Relaxed structures: Fm-3m Ir2P(111) on Pm-3n V3Sn(111)

3 cells of Ir2P(111) on 1 of V3Sn(111), with [11-2] along [10-1]; the film is strained by +2.9% and +2.9% in the plane and −3.5% along its normal. The learned potential PET-MAD placed the film on the substrate, for up to three pairs of terminations. DFT then relaxed up to 6 Å on each side of the interface, with the rest of the substrate held and the rest of the film rigid, and the same atoms of each slab alone.

The interface (24 Ir, 12 P, 9 Sn and 27 V atoms), relaxed in r2SCAN+rVV10:
72
Lattice="6.9687 0 0 -3.4843 6.0351 0 0 0 38.4" pbc="T T F"
Sn 6.956 0.002 7.1
V 4.315 0.601 8.126
V 1.843 1.979 8.121
V 4.282 3.434 8.121
Sn -0.002 4.019 8.498
V 1.757 0.113 9.281
V 5.99 1.47 9.288
V 2.697 4.454 9.283
Sn 3.481 2.012 10.265
V 0.823 2.529 10.717
V -1.71 4.053 10.715
V 0.879 5.487 10.713
Sn 3.484 6.034 11.434
V 2.589 0.447 12.228
V 5.286 2.018 12.226
V 2.577 3.571 12.229
Sn 0 4.023 12.866
V 5.226 0 13.577
V 0.871 1.509 13.577
V -2.613 4.526 13.577
Sn 3.486 2.012 14.301
V -0.876 2.493 14.982
V 1.769 4.03 14.983
V -0.886 5.55 14.981
Sn 0.001 0 15.672
V 4.384 0.508 16.433
V 1.731 1.984 16.428
V 4.337 3.542 16.434
Sn 0.003 4.025 17.064
V -0.839 1.502 17.814
V 2.611 4.56 17.819
V -1.765 6.014 17.819
Sn 3.483 2.012 18.585
V 0.866 2.5 19.178
V -1.747 4.024 19.175
V 0.882 5.537 19.18
Ir 2.054 0.315 20.3
Ir 5.672 1.601 20.295
Ir 2.736 4.102 20.305
Ir 0.002 4.019 21.144
P 1.17 2.021 21.605
P -2.308 4.048 21.603
P 1.184 6.005 21.611
Ir 0.014 0.008 22.233
Ir 3.502 2.013 22.215
Ir 1.145 2.087 23.838
Ir -2.228 4.035 23.837
Ir 1.148 5.987 23.844
P 0.022 0.014 24.591
P 3.507 2.025 24.578
P 0.023 4.037 24.607
Ir 2.334 0.032 25.339
Ir -1.151 2.009 25.341
Ir 2.367 4.034 25.338
Ir 0.024 0.016 26.915
Ir 3.508 2.028 26.915
Ir 0.024 4.04 26.915
P 2.344 0.018 27.661
P -1.14 2.029 27.661
P 2.344 4.041 27.661
Ir 4.67 0.015 28.436
Ir 1.185 2.026 28.436
Ir -2.299 4.038 28.436
Ir 2.349 0.015 29.952
Ir -1.135 2.027 29.952
Ir 2.349 4.039 29.952
P 4.67 0.015 30.812
P 1.186 2.027 30.812
P -2.298 4.039 30.812
Ir 0.026 0.013 31.383
Ir 3.51 2.025 31.383
Ir 0.026 4.037 31.383

The slab of Pm-3n V3Sn(111) alone (9 Sn and 27 V atoms), relaxed in r2SCAN+rVV10:
36
Lattice="6.9687 0 0 -3.4843 6.0351 0 0 0 25.6" pbc="T T F"
Sn 6.956 0.002 6.876
V 4.315 0.601 7.902
V 1.843 1.979 7.897
V 4.282 3.434 7.897
Sn -0.002 4.019 8.274
V 1.757 0.113 9.057
V 5.99 1.47 9.064
V 2.697 4.454 9.059
Sn 3.481 2.012 10.041
V 0.823 2.529 10.493
V -1.71 4.053 10.491
V 0.879 5.487 10.489
Sn 3.484 6.034 11.21
V 2.589 0.447 12.004
V 5.286 2.018 12.002
V 2.577 3.571 12.005
Sn 0 4.023 12.642
V 5.226 0 13.353
V 0.871 1.509 13.353
V -2.613 4.526 13.353
Sn 3.484 2.012 14.085
V -0.909 2.442 14.708
V 1.826 4.029 14.71
V -0.916 5.603 14.707
Sn 0 0.001 15.497
V 4.378 0.536 16.29
V 1.756 1.978 16.289
V 4.316 3.525 16.288
Sn -0.001 4.025 16.601
V -0.786 1.619 17.61
V 2.475 4.547 17.61
V -1.693 5.907 17.612
Sn 3.483 2.014 18.536
V 0.853 2.796 18.794
V -1.498 3.905 18.79
V 0.637 5.382 18.791

The strained slab of Fm-3m Ir2P(111) alone (24 Ir and 12 P atoms), relaxed in r2SCAN+rVV10:
36
Lattice="6.9687 0 0 -3.4843 6.0351 0 0 0 24" pbc="T T F"
Ir -1.148 2.004 6.727
Ir 2.336 4.015 6.727
Ir -1.148 6.027 6.727
P 1.175 2.003 7.348
P -2.309 4.015 7.348
P 1.175 6.027 7.348
Ir 3.499 2.006 8.157
Ir 0.015 4.018 8.157
Ir -3.47 6.029 8.157
Ir 1.176 2.006 9.679
Ir -2.308 4.018 9.679
Ir 1.176 6.03 9.679
P 3.5 2.007 10.463
P 0.016 4.019 10.463
P -3.469 6.031 10.463
Ir -1.145 2.009 11.207
Ir 2.339 4.021 11.207
Ir -1.145 6.032 11.207
Ir 0.024 0.01 12.786
Ir 3.508 2.022 12.786
Ir 0.024 4.033 12.786
P 2.344 0.011 13.532
P -1.14 2.023 13.532
P 2.344 4.035 13.532
Ir 4.67 0.008 14.307
Ir 1.185 2.02 14.307
Ir -2.299 4.032 14.307
Ir 2.349 0.009 15.823
Ir -1.135 2.021 15.823
Ir 2.349 4.032 15.823
P 4.67 0.009 16.682
P 1.186 2.021 16.682
P -2.298 4.032 16.682
Ir 0.026 0.007 17.254
Ir 3.51 2.019 17.254
Ir 0.026 4.03 17.254

The interface (24 Ir, 12 P, 9 Sn and 27 V atoms), relaxed in r2SCAN+rVV10:
72
Lattice="6.9687 0 0 -3.4843 6.0351 0 0 0 38.4" pbc="T T F"
V 4.409 0.647 7.532
V 1.835 1.875 7.529
V 4.193 3.483 7.527
Sn -0.003 4.02 7.698
V 1.769 0.157 8.584
V 5.951 1.46 8.594
V 2.727 4.417 8.589
Sn 3.482 2.009 9.656
V 0.783 2.533 9.994
V -1.686 4.081 9.989
V 0.896 5.451 9.988
Sn 3.485 6.031 10.748
V 2.584 0.431 11.568
V 5.302 2.022 11.564
V 2.565 3.579 11.566
Sn 0 4.023 12.178
V 5.226 0 12.89
V 0.871 1.509 12.89
V -2.613 4.526 12.89
Sn 3.484 2.012 13.601
V -0.887 2.489 14.287
V 1.773 4.024 14.289
V -0.889 5.559 14.286
Sn -0.001 0.001 15.038
V 4.353 0.499 15.748
V 1.736 2.015 15.748
V 4.356 3.522 15.748
Sn -0.003 4.024 16.345
V -0.892 1.597 17.092
V 2.544 4.471 17.091
V -1.661 6.01 17.093
Sn 3.481 2.014 17.918
V 0.824 2.626 18.543
V -1.628 4.009 18.542
V 0.794 5.439 18.543
Sn 6.965 0.002 18.97
Ir 2.325 0.467 19.964
Ir 5.397 1.783 19.966
Ir 2.719 3.789 19.963
Ir -0.006 4.023 20.677
P 4.533 0.011 21.188
P 1.223 2.102 21.185
P 4.685 3.928 21.186
Ir -0.003 0.004 21.747
Ir 3.483 2.017 21.956
Ir 1.08 2.06 23.431
Ir -2.246 4.084 23.432
Ir 1.171 5.956 23.435
P 0.002 0.012 24.181
P 3.488 2.022 24.247
P 0.003 4.034 24.21
Ir 2.34 0.039 24.943
Ir 5.778 2.023 24.946
Ir 2.342 4.005 24.943
Ir 0.004 0.014 26.527
Ir 3.489 2.025 26.527
Ir 0.004 4.037 26.527
P 2.325 0.015 27.273
P -1.159 2.026 27.273
P 2.325 4.038 27.273
Ir 4.65 0.012 28.048
Ir 1.166 2.024 28.048
Ir -2.318 4.035 28.048
Ir 2.33 0.013 29.564
Ir -1.155 2.025 29.564
Ir 2.33 4.036 29.564
P 4.651 0.013 30.423
P 1.167 2.024 30.423
P -2.318 4.036 30.423
Ir 0.007 0.011 30.995
Ir 3.491 2.022 30.995
Ir 0.007 4.034 30.995

The slab of Pm-3n V3Sn(111) alone (9 Sn and 27 V atoms), relaxed in r2SCAN+rVV10:
36
Lattice="6.9687 0 0 -3.4843 6.0351 0 0 0 25.6" pbc="T T F"
V 4.409 0.647 6.883
V 1.835 1.875 6.88
V 4.193 3.483 6.878
Sn -0.003 4.02 7.049
V 1.769 0.157 7.935
V 5.951 1.46 7.945
V 2.727 4.417 7.939
Sn 3.482 2.009 9.007
V 0.783 2.533 9.345
V -1.686 4.081 9.34
V 0.896 5.451 9.338
Sn 3.485 6.031 10.099
V 2.584 0.431 10.919
V 5.302 2.022 10.915
V 2.565 3.579 10.917
Sn 0 4.023 11.529
V 5.226 0 12.24
V 0.871 1.509 12.24
V -2.613 4.526 12.24
Sn 3.484 2.012 12.952
V -0.906 2.452 13.622
V 1.814 4.023 13.622
V -0.91 5.594 13.622
Sn 6.967 0 14.399
V 4.366 0.512 15.106
V 1.742 1.997 15.103
V 4.339 3.527 15.107
Sn -0.002 4.023 15.568
V -0.819 1.614 16.524
V 2.493 4.523 16.524
V -1.683 5.936 16.525
Sn 3.482 2.011 17.295
V 0.854 2.69 17.727
V -1.593 3.956 17.72
V 0.726 5.429 17.725
Sn 6.964 0.003 18.595
